Relaxed crystal structures

MnPO4 (C2/c), relaxed in r2SCAN+rVV10:
{"group": "C2/c", "cell": {"a": 5.277, "b": 7.65, "c": 6.432, "beta": 95.35}, "sites": [["Mn", "4a", 0, 0, 0], ["P", "4e", 0, 0.3484, 0.25], ["O", "8f", 0.0027, 0.2403, 0.0515], ["O", "8f", 0.2403, 0.4673, 0.2667]]}

MnVO3 (Cc), relaxed in r2SCAN+rVV10:
{"group": "Cc", "cell": {"a": 8.462, "b": 5.113, "c": 5.419, "beta": 121.48}, "sites": [["Mn", "4a", 0.288, 0.7591, 0.864], ["V", "4a", -0.0214, 0.7474, -0.0321], ["O", "4a", -0.1038, 0.9206, 0.1823], ["O", "4a", 0.0385, 0.4019, 0.1725], ["O", "4a", 0.23, 0.8801, 0.1589]]}

NaNiMnO4 (P21/m), relaxed in r2SCAN+rVV10:
{"group": "P2_1/m", "cell": {"a": 4.855, "b": 5.735, "c": 5.754, "beta": 106.17}, "sites": [["Na", "2e", 0.6761, 0.25, 0.4991], ["Mn", "2a", 0, 0, 0], ["Ni", "2e", 0.4957, 0.25, -0.0081], ["O", "4f", 0.382, 0.0025, 0.1874], ["O", "2e", 0.8829, 0.25, 0.1719], ["O", "2e", 0.1053, 0.25, 0.821]]}

NaNiMnO4 (P-1), relaxed in r2SCAN+rVV10:
{"group": "P-1", "cell": {"a": 4.855, "b": 5.736, "c": 5.754, "alpha": 92.66, "beta": 106.18, "gamma": 88.29}, "sites": [["Na", "2i", 0.6757, 0.2459, 0.4991], ["Mn", "1a", 0, 0, 0], ["Mn", "1c", 0, 0.5, 0], ["Ni", "2i", 0.4957, 0.2501, -0.0081], ["O", "2i", 0.3823, -0.0063, 0.1885], ["O", "2i", 0.3818, 0.4886, 0.1864], ["O", "2i", 0.883, 0.2586, 0.1719], ["O", "2i", 0.1053, 0.2407, 0.821]]}

MnVO3 (R-3), relaxed in r2SCAN+rVV10:
{"group": "R-3", "cell": {"a": 5.06, "c": 13.896}, "sites": [["Mn", "6c", 0, 0, 0.3599], ["V", "6c", 0, 0, 0.1502], ["O", "18f", 0.3169, 0.0243, 0.2449]]}
